Relaxed point defects in CsGaSi2Sb4Se12 (I-42d)

Each is one defect in a periodic cell, named by the atoms that it adds and removes. Nearby atoms may have rearranged, and its site needn't be the most stable one. Unless it was free, the lattice is the bulk crystal's, which may come from another functional.

One Se vacancy (Cs4Ga4Sb16Se47Si8, charge +2), loosely relaxed in r2SCAN+rVV10:
79
Lattice="0 0 -13.1502 14.2698 0 0 0 -14.2698 0" pbc="T T T"
Se 9.378 -4.237 -13.1
Se 4.192 -4.692 -13.027
Se 7.736 -12.458 -12.862
Cs 7.147 -7.304 -12.91
Se 6.47 -1.968 -12.558
Se 1.319 -1.736 -12.078
Si 9.145 -11.105 -11.712
Sb 11.054 -7.822 -11.605
Sb 3.192 -6.644 -11.554
Sb 10.603 -0.697 -11.647
Si 5.283 -3.54 -11.404
Sb 3.363 -0.347 -11.329
Se 13.235 -9.022 -11.122
Se 1.054 -5.362 -11.062
Se 10.542 -12.582 -10.593
Se 8.273 -9.588 -10.238
Se 6.325 -5.13 -10.147
Ga 0.005 -7.204 -9.909
Cs 7.065 -14.13 -9.755
Se 9.402 -2.879 -9.83
Se 4.149 -2.334 -9.827
Se 12.404 -1.153 -9.822
Se 4.754 -11.287 -9.737
Se 2.004 -13.553 -9.376
Se 1.815 -8.257 -8.726
Se 12.506 -6.121 -8.695
Si 10.81 -1.894 -8.314
Sb 6.74 -10.418 -8.216
Sb 13.852 -4.026 -8.194
Si 3.563 -12.408 -8.146
Sb 0.459 -10.316 -8.12
Se 5.601 -8.16 -8.062
Sb 7.395 -3.828 -8.145
Se 8.983 -5.749 -7.664
Se 9.351 -0.549 -7.199
Se 5.11 -13.552 -6.923
Ga 7.228 -7.087 -6.663
Se 11.902 -3.032 -6.707
Cs 14.138 -14.267 -6.633
Se 2.363 -11.289 -6.579
Se 11.322 -11.795 -6.515
Se 2.806 -2.262 -6.396
Se 13.611 -9.049 -6.104
Se 0.674 -5.112 -6.05
Se 8.31 -8.857 -5.461
Se 6.058 -5.316 -5.497
Sb 10.409 -13.766 -5.034
Si 12.469 -10.63 -4.937
Sb 3.92 -6.585 -4.872
Sb 3.913 -0.389 -4.864
Sb 10.347 -7.493 -4.811
Si 1.738 -3.508 -4.833
Se 8.249 -12.548 -4.522
Se 5.987 -1.818 -4.447
Se 13.623 -12.193 -3.705
Se 0.535 -1.949 -3.585
Se 11.316 -9.469 -3.355
Se 2.328 -9.95 -3.261
Se 2.968 -4.671 -3.315
Ga 7.155 -0.046 -3.313
Cs 14.192 -6.973 -3.248
Se 11.69 -3.993 -3.068
Se 5.186 -7.728 -2.855
Se 9.033 -6.443 -2.775
Se 5.326 -13.187 -2.207
Se 8.906 -1.179 -2.098
Sb 0.301 -10.703 -1.782
Sb 6.64 -11.076 -1.655
Si 3.586 -8.86 -1.689
Sb 13.577 -3.088 -1.563
Si 10.581 -5.318 -1.545
Sb 7.49 -3.208 -1.499
Se 12.477 -0.684 -0.992
Se 1.723 -12.526 -0.622
Se 2.015 -7.74 -0.479
Se 12.198 -6.445 -0.409
Ga 0.345 -0.043 -0.182
Se 4.711 -10.097 -0.139
Se 10.18 -9.74 -0.067

One Se vacancy (Cs4Ga4Sb16Se47Si8, charge -2), relaxed in r2SCAN+rVV10:
79
Lattice="0 0 -13.1502 14.2698 0 0 0 -14.2698 0" pbc="T T T"
Se 4.227 -4.896 -13.109
Ga 13.94 -14.2 -12.953
Se 8.217 -12.254 -13.021
Cs 7.134 -7.336 -13.019
Se 6.304 -2.029 -12.899
Se 13.089 -12.225 -11.934
Se 0.935 -1.748 -11.922
Si 9.454 -10.847 -11.673
Si 5.28 -3.58 -11.579
Sb 3.097 -0.447 -11.572
Sb 11.094 -7.47 -11.455
Sb 3.267 -6.76 -11.49
Se 1.267 -5.284 -10.999
Se 13.229 -8.767 -10.939
Sb 11.027 -12.361 -10.358
Se 8.177 -9.417 -10.315
Se 6.436 -5.101 -10.325
Cs 7.407 -0.027 -10.218
Se 4.157 -2.344 -10.04
Se 4.904 -11.436 -9.908
Ga 0.044 -6.957 -9.783
Se 9.519 -3.11 -9.717
Se 12.514 -1.376 -9.576
Se 1.983 -13.512 -9.523
Se 12.484 -5.755 -8.835
Se 1.803 -8.091 -8.571
Si 3.631 -12.486 -8.337
Sb 6.846 -10.522 -8.347
Sb 0.511 -10.253 -8.185
Sb 7.556 -3.939 -8.232
Si 10.832 -1.953 -8.232
Sb 13.763 -3.631 -8.146
Se 5.453 -8.437 -7.917
Se 8.83 -6.082 -7.694
Se 9.285 -0.555 -7.265
Se 5.152 -13.744 -7.203
Cs 14.205 -14.209 -6.658
Se 2.492 -11.314 -6.746
Se 11.303 -11.795 -6.563
Ga 7.047 -7.252 -6.582
Se 11.829 -3.021 -6.479
Se 2.839 -2.439 -6.537
Se 13.694 -9.131 -6.067
Se 0.642 -5.195 -6.011
Se 5.868 -5.474 -5.479
Se 8.194 -8.942 -5.309
Sb 10.346 -13.795 -5.113
Sb 3.904 -0.496 -5.123
Si 12.447 -10.679 -4.942
Sb 10.284 -7.558 -4.861
Si 1.73 -3.597 -4.894
Sb 3.752 -6.683 -4.747
Se 8.18 -12.571 -4.583
Se 5.973 -1.875 -4.586
Se 13.479 -12.285 -3.698
Se 0.65 -1.939 -3.735
Se 11.313 -9.481 -3.373
Ga 7.116 -0.116 -3.408
Se 2.988 -4.643 -3.292
Se 11.852 -4.159 -3.164
Se 2.273 -10.141 -3.145
Cs 14.257 -7.099 -3.12
Se 5.045 -7.828 -2.755
Se 9.158 -6.489 -2.738
Se 8.892 -1.309 -2.321
Se 5.388 -13.292 -2.147
Sb 6.693 -11.131 -1.734
Sb 7.495 -3.344 -1.703
Sb 13.767 -3.084 -1.652
Sb 0.266 -11.047 -1.604
Si 3.527 -9.069 -1.586
Si 10.695 -5.264 -1.559
Se 12.293 -1.107 -1.089
Se 1.534 -13.161 -1.025
Se 1.982 -7.999 -0.282
Se 12.321 -6.201 -0.271
Se 4.784 -10.262 -0.111
Se 9.366 -4.196 -0.052
Se 10.261 -9.284 -0.005

One Se vacancy (Cs4Ga4Sb16Se47Si8, charge +1, atomic moments summing to 0.5 μB), loosely relaxed in r2SCAN+rVV10:
79
Lattice="0 0 -13.1502 14.2698 0 0 0 -14.2698 0" pbc="T T T"
Se 10.075 -9.512 -13.142
Cs 7.117 -7.165 -13.082
Se 4.183 -4.749 -13.05
Se 7.827 -12.295 -12.701
Se 6.471 -2.016 -12.637
Se 1.389 -1.81 -12.162
Sb 11.069 -7.609 -11.599
Sb 3.199 -6.693 -11.557
Sb 10.721 -14.09 -11.513
Si 9.024 -10.741 -11.536
Si 5.322 -3.592 -11.456
Sb 3.401 -0.394 -11.402
Se 13.158 -8.965 -11.091
Se 1.087 -5.376 -11.047
Se 7.935 -9.193 -10.265
Se 6.384 -5.178 -10.216
Se 10.299 -11.965 -10.09
Ga 14.263 -7.188 -9.895
Se 4.206 -2.363 -9.886
Cs 7.135 -14.242 -9.796
Se 4.766 -11.316 -9.778
Se 9.448 -3.009 -9.776
Se 12.242 -0.797 -9.628
Se 2.026 -13.611 -9.442
Se 1.785 -8.272 -8.714
Se 12.491 -6.078 -8.709
Sb 6.724 -10.392 -8.251
Si 10.714 -1.857 -8.275
Si 3.571 -12.453 -8.21
Sb 0.451 -10.358 -8.163
Sb 7.56 -3.954 -8.194
Sb 13.829 -3.967 -8.242
Se 5.395 -8.29 -7.742
Se 8.929 -6.042 -7.709
Se 5.138 -13.568 -6.987
Se 9.184 -0.69 -7.045
Se 11.917 -2.979 -6.712
Cs 14.193 -0.005 -6.668
Se 2.363 -11.341 -6.64
Se 11.298 -11.885 -6.49
Ga 7.155 -7.172 -6.544
Se 2.942 -2.336 -6.507
Se 0.731 -5.138 -6.194
Se 13.592 -9.143 -6.126
Se 8.269 -8.949 -5.362
Se 6.045 -5.377 -5.383
Sb 10.347 -13.828 -4.978
Si 1.818 -3.56 -4.961
Sb 3.929 -0.443 -4.956
Si 12.462 -10.719 -4.93
Sb 10.348 -7.588 -4.852
Sb 3.925 -6.67 -4.862
Se 8.229 -12.528 -4.457
Se 6.019 -1.8 -4.442
Se 0.621 -1.991 -3.782
Se 13.633 -12.274 -3.71
Se 2.953 -4.713 -3.363
Se 11.345 -9.527 -3.345
Cs 14.248 -7.027 -3.34
Ga 7.125 -0.025 -3.256
Se 2.336 -10.058 -3.223
Se 11.771 -4.067 -3.201
Se 5.14 -7.823 -2.832
Se 9.118 -6.46 -2.818
Se 5.331 -13.189 -2.084
Se 8.915 -1.126 -2.077
Sb 0.267 -10.764 -1.785
Sb 13.744 -3.182 -1.755
Sb 6.656 -11.08 -1.578
Si 3.559 -8.943 -1.643
Si 10.67 -5.304 -1.62
Sb 7.573 -3.218 -1.547
Se 12.57 -0.925 -1.176
Se 1.608 -12.543 -0.491
Se 1.981 -7.803 -0.46
Se 12.286 -6.416 -0.464
Ga 0.307 -0.164 -0.256
Se 4.721 -10.104 -0.066
Se 9.499 -4.191 -0.022

One Se vacancy (Cs4Ga4Sb16Se47Si8, charge -1, atomic moments summing to 0.4 μB), loosely relaxed in r2SCAN+rVV10:
79
Lattice="0 0 -13.1502 14.2698 0 0 0 -14.2698 0" pbc="T T T"
Se 4.207 -4.891 -13.121
Ga 13.981 -14.213 -12.965
Cs 7.154 -7.318 -13.006
Se 8.149 -12.302 -12.907
Se 6.3 -2.033 -12.893
Se 12.981 -12.236 -12.009
Se 0.927 -1.726 -11.882
Si 9.408 -10.834 -11.668
Si 5.266 -3.59 -11.586
Sb 11.083 -7.466 -11.478
Sb 3.241 -6.752 -11.506
Sb 3.107 -0.45 -11.548
Se 1.208 -5.312 -11.042
Se 13.182 -8.792 -10.915
Sb 10.981 -12.618 -10.494
Se 6.418 -5.107 -10.325
Se 8.25 -9.408 -10.248
Cs 7.24 -0.109 -10.123
Se 4.127 -2.373 -10.035
Se 4.932 -11.427 -9.892
Ga 0.026 -6.979 -9.78
Se 9.49 -3.079 -9.737
Se 12.465 -1.287 -9.579
Se 2.004 -13.492 -9.508
Se 12.463 -5.785 -8.819
Se 1.816 -8.079 -8.585
Si 3.656 -12.473 -8.32
Sb 6.853 -10.52 -8.299
Sb 7.546 -3.944 -8.236
Si 10.799 -1.923 -8.25
Sb 0.565 -10.249 -8.145
Sb 13.74 -3.665 -8.127
Se 5.472 -8.426 -7.923
Se 8.844 -6.074 -7.714
Se 9.252 -0.53 -7.266
Se 5.16 -13.739 -7.173
Cs 14.21 -14.235 -6.671
Se 2.539 -11.291 -6.72
Se 11.304 -11.779 -6.567
Ga 7.072 -7.244 -6.587
Se 11.791 -3.005 -6.504
Se 2.853 -2.436 -6.539
Se 13.705 -9.108 -6.069
Se 0.608 -5.166 -6.049
Se 5.892 -5.472 -5.473
Se 8.212 -8.948 -5.323
Sb 10.334 -13.776 -5.127
Sb 3.893 -0.498 -5.109
Si 12.474 -10.673 -4.957
Sb 10.297 -7.558 -4.871
Si 1.729 -3.594 -4.909
Sb 3.789 -6.706 -4.762
Se 8.184 -12.542 -4.554
Se 5.97 -1.852 -4.547
Se 13.534 -12.286 -3.743
Se 0.659 -1.943 -3.737
Se 11.336 -9.486 -3.387
Ga 7.124 -0.092 -3.384
Se 2.966 -4.675 -3.317
Se 2.349 -10.159 -3.17
Cs -0.001 -7.082 -3.154
Se 11.844 -4.143 -3.171
Se 5.085 -7.826 -2.756
Se 9.159 -6.493 -2.753
Se 8.897 -1.289 -2.298
Se 5.412 -13.257 -2.099
Sb 6.732 -11.129 -1.654
Sb 0.319 -11.007 -1.691
Sb 7.501 -3.333 -1.701
Sb 13.76 -3.091 -1.663
Si 3.563 -9.06 -1.589
Si 10.689 -5.266 -1.573
Se 12.324 -1.076 -1.11
Se 1.548 -13.109 -0.981
Se 1.991 -8.004 -0.317
Se 12.316 -6.235 -0.305
Se 4.8 -10.231 -0.076
Se 9.376 -4.196 -0.055
Se 10.266 -9.335 -0.013

One Cs vacancy (Cs3Ga4Sb16Se48Si8, charge -1), relaxed in r2SCAN+rVV10:
79
Lattice="0 0 -13.1502 14.2698 0 0 0 -14.2698 0" pbc="T T T"
Se 10.086 -9.509 -13.076
Se 4.189 -4.764 -13.075
Se 7.838 -12.287 -12.726
Se 6.433 -1.985 -12.727
Se 13.141 -12.5 -11.991
Se 1.135 -1.774 -11.988
Sb 11.054 -7.57 -11.552
Sb 3.22 -6.703 -11.552
Si 8.96 -10.718 -11.511
Si 5.314 -3.554 -11.51
Sb 11.107 -13.877 -11.341
Sb 3.168 -0.395 -11.339
Se 13.142 -8.905 -11.018
Se 1.134 -5.365 -11.014
Se 7.792 -9.165 -10.311
Se 6.481 -5.109 -10.311
Se 10.077 -11.893 -9.919
Se 4.194 -2.381 -9.919
Se 4.693 -11.353 -9.781
Ga 0.003 -7.136 -9.832
Se 9.583 -2.922 -9.784
Cs 7.137 -0.005 -9.848
Se 1.933 -13.697 -9.243
Se 12.339 -0.583 -9.247
Se 1.787 -8.285 -8.711
Se 12.488 -5.984 -8.718
Sb 6.639 -10.376 -8.283
Sb 7.638 -3.897 -8.284
Si 3.531 -12.485 -8.166
Sb 0.47 -10.409 -8.152
Sb 13.805 -3.862 -8.15
Si 10.743 -1.793 -8.166
Se 5.345 -8.254 -7.738
Se 8.926 -6.021 -7.74
Se 5.144 -13.573 -6.976
Se 9.132 -0.699 -6.98
Se 2.392 -11.3 -6.609
Ga 7.138 -7.14 -6.578
Se 11.884 -2.971 -6.606
Se 11.299 -11.88 -6.547
Se 2.971 -2.399 -6.548
Se 13.571 -9.129 -6.178
Se 0.702 -5.148 -6.181
Se 8.253 -8.929 -5.413
Se 6.02 -5.352 -5.417
Sb 10.41 -13.802 -5.004
Si 12.481 -10.741 -4.989
Si 1.791 -3.537 -4.988
Sb 3.861 -0.475 -5.006
Sb 10.374 -7.635 -4.87
Sb 3.896 -6.639 -4.871
Se 8.282 -12.49 -4.445
Se 5.988 -1.786 -4.445
Se 13.694 -12.339 -3.913
Se 0.578 -1.939 -3.914
Se 11.35 -9.582 -3.371
Se 2.919 -4.696 -3.368
Cs -0.001 -7.137 -3.305
Ga 7.136 -0.004 -3.32
Se 2.381 -10.077 -3.24
Se 11.886 -4.194 -3.236
Se 5.11 -7.797 -2.845
Se 9.16 -6.484 -2.842
Se 5.365 -13.145 -2.139
Se 8.91 -1.133 -2.141
Sb 0.397 -11.105 -1.818
Sb 13.873 -3.168 -1.818
Sb 6.701 -11.058 -1.604
Si 3.554 -8.961 -1.645
Si 10.716 -5.315 -1.644
Sb 7.567 -3.216 -1.604
Se 1.773 -13.139 -1.168
Se 12.498 -1.131 -1.171
Se 1.989 -7.836 -0.43
Se 12.286 -6.433 -0.428
Se 4.763 -10.088 -0.08
Se 9.506 -4.187 -0.082
Cs 7.135 -7.138 -0.001
Ga 0.002 -0.003 -0.005

One Ga vacancy (Cs4Ga3Sb16Se48Si8, charge -3), loosely relaxed in r2SCAN+rVV10:
79
Lattice="0 0 -13.1502 14.2698 0 0 0 -14.2698 0" pbc="T T T"
Cs 7.135 -7.131 -13.148
Se 10.108 -9.415 -13.027
Se 4.166 -4.852 -13.028
Se 7.969 -12.247 -12.903
Se 6.302 -2.016 -12.905
Se 12.975 -12.148 -12.2
Se 1.343 -2.151 -12.215
Sb 11.381 -14.056 -11.937
Sb 2.912 -0.222 -11.943
Si 9.039 -10.764 -11.506
Si 5.228 -3.496 -11.509
Sb 11.025 -7.545 -11.439
Sb 3.25 -6.722 -11.441
Se 13.132 -8.882 -10.888
Se 1.146 -5.384 -10.88
Se 7.777 -9.202 -10.376
Se 6.48 -5.06 -10.373
Cs 7.14 -0.002 -10.159
Se 10.046 -12.05 -10.017
Se 4.219 -2.206 -10.022
Se 4.725 -11.291 -9.893
Se 9.554 -2.982 -9.893
Se 1.796 -13.376 -9.71
Ga 0.001 -7.134 -9.716
Se 12.48 -0.893 -9.693
Se 1.768 -8.263 -8.529
Se 12.499 -6.012 -8.531
Si 3.471 -12.51 -8.433
Sb 7.594 -3.857 -8.352
Si 10.801 -1.765 -8.427
Sb 6.682 -10.412 -8.349
Sb 0.44 -10.359 -7.998
Sb 13.829 -3.916 -7.996
Se 5.377 -8.305 -7.728
Se 8.888 -5.973 -7.743
Se 5.023 -13.787 -7.344
Se 9.244 -0.49 -7.341
Se 2.46 -11.431 -6.689
Se 11.811 -2.845 -6.684
Ga 7.135 -7.135 -6.578
Cs 14.267 0.001 -6.572
Se 11.422 -11.804 -6.463
Se 2.836 -2.462 -6.468
Se 13.785 -9.245 -5.81
Se 0.488 -5.033 -5.812
Se 8.304 -8.888 -5.417
Se 5.972 -5.378 -5.421
Sb 10.35 -13.823 -5.154
Sb 3.907 -0.443 -5.158
Sb 10.411 -7.582 -4.799
Sb 3.862 -6.681 -4.801
Si 12.507 -10.798 -4.721
Si 1.761 -3.476 -4.723
Se 8.248 -12.499 -4.631
Se 6.003 -1.77 -4.618
Se 13.371 -12.477 -3.45
Se 0.891 -1.802 -3.451
Ga 7.133 0.001 -3.438
Se 11.288 -9.545 -3.261
Se 2.981 -4.723 -3.26
Se 2.217 -10.039 -3.136
Se 12.057 -4.217 -3.129
Cs 14.264 -7.135 -2.99
Se 5.069 -7.778 -2.774
Se 9.201 -6.487 -2.772
Se 5.388 -13.124 -2.266
Se 8.884 -1.14 -2.27
Sb 6.724 -11.019 -1.707
Sb 7.543 -3.242 -1.712
Si 3.503 -9.033 -1.645
Si 10.767 -5.227 -1.645
Sb 0.23 -11.381 -1.213
Sb 14.066 -2.911 -1.206
Se 2.114 -13.004 -0.984
Se 12.135 -1.345 -0.918
Se 2.021 -7.959 -0.248
Se 12.248 -6.296 -0.244
Se 4.847 -10.108 -0.125
Se 9.411 -4.162 -0.126

One Ga vacancy (Cs4Ga3Sb16Se48Si8, charge -2, atomic moments summing to 0.6 μB), relaxed in r2SCAN+rVV10:
79
Lattice="0 0 -13.1502 14.2698 0 0 0 -14.2698 0" pbc="T T T"
Cs 7.144 -7.146 -13.146
Se 4.178 -4.81 -13.074
Se 10.108 -9.466 -13.044
Se 7.937 -12.279 -12.837
Se 6.37 -2 -12.82
Se 1.252 -1.43 -12.467
Se 13.154 -12.18 -12.102
Sb 11.395 -13.914 -11.834
Sb 3.279 -0.276 -11.623
Si 9.036 -10.774 -11.496
Sb 11.022 -7.555 -11.493
Sb 3.235 -6.699 -11.491
Si 5.267 -3.536 -11.53
Se 13.147 -8.855 -10.961
Se 1.153 -5.316 -10.975
Se 7.818 -9.195 -10.352
Se 6.458 -5.082 -10.33
Cs 7.154 -14.256 -10.021
Se 10.095 -12.049 -10.012
Se 4.145 -2.299 -10.016
Se 9.547 -2.968 -9.856
Se 4.763 -11.292 -9.815
Ga 14.262 -7.071 -9.811
Se 12.432 -0.824 -9.612
Se 1.962 -13.501 -9.545
Se 12.477 -5.952 -8.653
Se 1.748 -8.196 -8.591
Si 10.783 -1.764 -8.362
Si 3.542 -12.462 -8.289
Sb 6.715 -10.371 -8.296
Sb 7.61 -3.864 -8.309
Sb 0.454 -10.325 -8.071
Sb 13.825 -3.877 -8.071
Se 5.384 -8.266 -7.74
Se 8.897 -5.983 -7.724
Se 9.214 -0.553 -7.222
Se 5.099 -13.67 -7.133
Se 11.846 -2.856 -6.66
Cs 14.255 -14.21 -6.583
Se 2.44 -11.325 -6.649
Ga 7.136 -7.133 -6.55
Se 2.846 -2.422 -6.507
Se 11.37 -11.825 -6.442
Se 0.566 -5.122 -5.989
Se 13.707 -9.214 -5.916
Se 8.288 -8.915 -5.41
Se 6 -5.377 -5.366
Sb 10.347 -13.826 -5.065
Sb 3.861 -0.452 -5.068
Si 12.498 -10.779 -4.754
Sb 10.404 -7.61 -4.844
Sb 3.876 -6.675 -4.802
Si 1.729 -3.526 -4.846
Se 8.224 -12.518 -4.567
Se 5.954 -1.79 -4.525
Se 0.667 -1.916 -3.651
Se 13.403 -12.441 -3.495
Ga 7.097 -0.011 -3.375
Se 11.307 -9.522 -3.272
Se 2.938 -4.702 -3.312
Se 11.986 -4.24 -3.199
Se 2.299 -10.177 -3.099
Cs 0.052 -7.197 -3.09
Se 5.064 -7.779 -2.756
Se 9.16 -6.467 -2.839
Se 5.355 -13.137 -2.188
Se 8.873 -1.158 -2.235
Sb 6.717 -11.046 -1.655
Si 10.715 -5.283 -1.653
Sb 7.53 -3.247 -1.678
Si 3.518 -9.058 -1.627
Sb 13.783 -3.079 -1.51
Sb 0.345 -11.463 -1.256
Se 1.88 -13.445 -1.127
Se 12.196 -1.257 -0.975
Se 2.008 -7.962 -0.28
Se 12.244 -6.362 -0.342
Se 4.836 -10.112 -0.076
Se 9.442 -4.172 -0.121

One Si vacancy (Cs4Ga4Sb16Se48Si7, charge -4), loosely relaxed in r2SCAN+rVV10:
79
Lattice="0 0 -13.1502 14.2698 0 0 0 -14.2698 0" pbc="T T T"
Se 10.36 -9.405 -13.116
Se 4.329 -4.81 -13.054
Se 6.505 -1.964 -12.709
Cs 7.236 -7.913 -12.632
Se 1.366 -1.84 -12.168
Se 13.462 -12.537 -12.036
Sb 11.142 -7.758 -11.551
Sb 3.335 -6.721 -11.516
Si 5.413 -3.546 -11.494
Sb 3.327 -0.388 -11.467
Sb 11.189 -13.654 -11.445
Se 13.429 -8.872 -11.008
Se 1.337 -5.295 -10.87
Cs 7.262 -13.423 -10.353
Se 6.505 -5.127 -10.279
Se 10.446 -12.009 -9.86
Se 4.324 -2.295 -9.931
Ga 0.096 -7.068 -9.792
Se 9.476 -3.018 -9.838
Se 4.5 -11.015 -9.654
Se 12.504 -1.17 -9.683
Se 8.06 -9.558 -9.576
Se 1.927 -13.603 -9.514
Se 12.506 -5.936 -8.779
Se 1.783 -8.166 -8.456
Si 10.815 -1.891 -8.378
Si 3.428 -12.407 -8.262
Sb 0.357 -10.248 -8.162
Sb 7.578 -3.831 -8.241
Sb 13.836 -3.901 -8.061
Sb 6.394 -10.143 -7.898
Se 8.904 -5.898 -7.556
Se 5.183 -7.832 -7.538
Se 9.229 -0.597 -7.348
Se 5.043 -13.639 -7.224
Cs 14.123 -14.263 -6.72
Se 11.251 -11.792 -6.571
Se 2.206 -11.426 -6.605
Se 11.804 -2.996 -6.644
Se 2.853 -2.5 -6.603
Ga 7.098 -6.987 -6.409
Se 13.5 -9.091 -6.077
Se 0.599 -5.217 -6.006
Sb 10.265 -13.811 -5.189
Se 8.113 -8.834 -5.214
Se 6.078 -5.266 -5.082
Sb 3.919 -0.492 -5.126
Si 12.351 -10.687 -4.916
Si 1.76 -3.577 -4.934
Se 6.026 -1.879 -4.804
Se 8.097 -12.593 -4.717
Sb 10.249 -7.582 -4.671
Sb 3.954 -6.617 -4.725
Se 0.572 -1.963 -3.852
Se 13.508 -12.281 -3.763
Ga 7.077 -0.157 -3.506
Se 11.235 -9.588 -3.269
Se 2.89 -4.62 -3.264
Se 2.25 -9.965 -3.246
Se 11.769 -4.157 -3.218
Cs 14.14 -7.142 -3.102
Se 5.077 -7.741 -2.628
Se 9.17 -6.538 -2.526
Se 5.172 -13.515 -2.413
Se 8.875 -1.243 -2.339
Sb 6.464 -11.248 -1.993
Sb 13.8 -3.26 -1.796
Sb 0.398 -11.144 -1.689
Si 3.48 -8.995 -1.588
Sb 7.527 -3.279 -1.613
Si 10.76 -5.257 -1.488
Se 1.809 -13.242 -1.429
Se 12.506 -1.2 -1.091
Se 8.115 -11.962 -0.351
Se 1.973 -7.815 -0.326
Se 4.573 -10.391 -0.216
Se 12.44 -5.989 -0.18
Ga 0.119 -0.078 -0.099
Se 9.432 -4.113 -0.033

One Si vacancy (Cs4Ga4Sb16Se48Si7, charge -3, atomic moments summing to 0.6 μB), loosely relaxed in r2SCAN+rVV10:
79
Lattice="0 0 -13.1502 14.2698 0 0 0 -14.2698 0" pbc="T T T"
Se 9.379 -4.249 -13.14
Se 4.265 -4.804 -13.047
Cs 7.207 -7.631 -12.748
Se 6.466 -1.982 -12.707
Se 1.347 -1.834 -12.144
Se 13.507 -12.514 -12.017
Sb 11.007 -7.956 -11.549
Sb 3.262 -6.722 -11.526
Si 5.363 -3.554 -11.486
Sb 11.219 -13.603 -11.428
Sb 3.308 -0.384 -11.447
Se 13.313 -8.986 -11.053
Se 1.195 -5.352 -10.974
Cs 7.291 -13.542 -10.29
Se 6.455 -5.113 -10.252
Se 10.418 -11.912 -9.913
Ga 14.267 -7.14 -9.877
Se 4.283 -2.3 -9.922
Se 9.442 -2.914 -9.842
Se 4.56 -11.112 -9.696
Se 8.019 -9.4 -9.742
Se 12.484 -1.066 -9.607
Se 1.946 -13.64 -9.451
Se 12.458 -6.012 -8.774
Se 1.757 -8.235 -8.631
Sb 7.549 -3.786 -8.255
Si 10.792 -1.849 -8.343
Si 3.479 -12.439 -8.25
Sb 0.385 -10.33 -8.186
Sb 13.779 -3.937 -8.128
Sb 6.479 -10.143 -8.006
Se 5.151 -7.911 -7.582
Se 8.873 -5.868 -7.62
Se 9.21 -0.585 -7.266
Se 5.086 -13.655 -7.166
Se 11.792 -3.024 -6.654
Cs 14.164 -14.264 -6.648
Se 11.27 -11.822 -6.574
Se 2.267 -11.404 -6.617
Ga 7.05 -6.965 -6.503
Se 2.875 -2.414 -6.507
Se 13.542 -9.1 -6.141
Se 0.65 -5.205 -6.086
Se 8.101 -8.811 -5.332
Se 5.999 -5.228 -5.214
Sb 10.311 -13.809 -5.135
Sb 3.939 -0.455 -5.064
Si 12.38 -10.667 -4.959
Si 1.75 -3.592 -4.908
Sb 10.226 -7.538 -4.794
Sb 3.925 -6.644 -4.81
Se 8.18 -12.555 -4.558
Se 6.032 -1.804 -4.569
Se 13.515 -12.245 -3.759
Se 0.524 -2.023 -3.801
Se 11.234 -9.519 -3.37
Se 2.328 -10.006 -3.258
Se 2.874 -4.682 -3.278
Ga 7.174 -0.095 -3.317
Cs 14.178 -7.16 -3.174
Se 11.769 -4.224 -3.13
Se 5.105 -7.715 -2.714
Se 9.075 -6.526 -2.664
Se 8.958 -1.298 -2.248
Se 5.459 -13.376 -1.993
Sb 6.63 -11.079 -1.874
Sb 0.457 -11.134 -1.694
Sb 13.782 -3.266 -1.722
Si 3.537 -8.963 -1.633
Sb 7.521 -3.299 -1.586
Si 10.663 -5.374 -1.494
Se 1.831 -13.256 -1.427
Se 12.503 -1.185 -1.076
Se 1.986 -7.835 -0.38
Se 4.69 -10.248 -0.184
Se 10.283 -9.613 -0.153
Se 12.26 -6.359 -0.232
Se 8.314 -11.662 -0.09
Ga 0.127 -0.066 -0.088

One Sb vacancy (Cs4Ga4Sb15Se48Si8, charge -3), relaxed in r2SCAN+rVV10:
79
Lattice="0 0 -13.1502 14.2698 0 0 0 -14.2698 0" pbc="T T T"
Se 4.212 -4.725 -13.103
Se 10.059 -9.472 -12.984
Se 6.439 -1.964 -12.774
Se 7.85 -12.205 -12.723
Se 12.976 -12.315 -12.471
Se 1.034 -1.702 -11.916
Sb 3.281 -6.69 -11.586
Sb 11.029 -7.571 -11.477
Si 5.314 -3.514 -11.528
Sb 3.16 -0.368 -11.519
Si 8.897 -10.652 -11.37
Se 13.178 -8.857 -10.985
Se 1.206 -5.32 -11.035
Se 7.543 -9.02 -10.445
Se 6.414 -5.094 -10.309
Se 4.192 -2.285 -9.986
Ga 0.013 -7.036 -9.856
Cs 7.342 -0.03 -9.95
Se 9.833 -11.763 -9.751
Se 4.846 -11.393 -9.799
Se 9.543 -3.068 -9.71
Se 12.491 -1.216 -9.544
Se 1.996 -13.546 -9.429
Se 12.498 -5.801 -8.848
Se 1.768 -8.169 -8.635
Sb 6.837 -10.365 -8.357
Si 3.608 -12.461 -8.234
Sb 7.6 -3.966 -8.227
Sb 13.793 -3.66 -8.209
Si 10.87 -1.928 -8.212
Sb 0.492 -10.312 -8.136
Se 8.844 -6.141 -7.786
Se 5.309 -8.395 -7.626
Se 5.15 -13.659 -7.055
Se 9.288 -0.662 -7.119
Se 2.458 -11.293 -6.651
Cs 14.195 -14.24 -6.579
Ga 7.071 -7.204 -6.552
Se 11.318 -11.821 -6.487
Se 11.881 -3.081 -6.521
Se 2.94 -2.424 -6.524
Se 0.705 -5.185 -6.154
Se 13.63 -9.164 -6.056
Se 8.263 -8.928 -5.357
Se 6.008 -5.389 -5.405
Sb 10.401 -13.816 -5.027
Sb 3.916 -0.502 -5.013
Sb 10.355 -7.563 -4.901
Si 1.814 -3.66 -4.949
Si 12.454 -10.724 -4.845
Sb 3.917 -6.756 -4.814
Se 8.252 -12.536 -4.537
Se 6.036 -1.818 -4.478
Se 0.712 -2.037 -3.761
Se 13.421 -12.298 -3.553
Se 2.37 -9.993 -3.276
Se 11.312 -9.449 -3.333
Se 3.012 -4.744 -3.347
Ga 7.142 -0.014 -3.324
Cs 0.064 -7.176 -3.228
Se 11.946 -4.246 -3.198
Se 9.137 -6.387 -2.875
Se 5.193 -7.725 -2.765
Se 8.935 -1.152 -2.187
Se 5.372 -13.204 -2.13
Si 3.561 -8.986 -1.747
Sb 13.88 -3.239 -1.694
Sb 6.667 -11.059 -1.588
Si 10.72 -5.315 -1.623
Sb 7.589 -3.231 -1.625
Se 1.742 -13.128 -1.21
Sb 0.089 -11.165 -1.234
Se 12.489 -1.21 -1.176
Se 2.049 -7.836 -0.42
Se 12.252 -6.451 -0.383
Se 4.746 -10.08 -0.109
Se 9.519 -4.158 -0.071
Ga 14.198 -14.231 -0.031
Cs 7.151 -7.065 -0.036
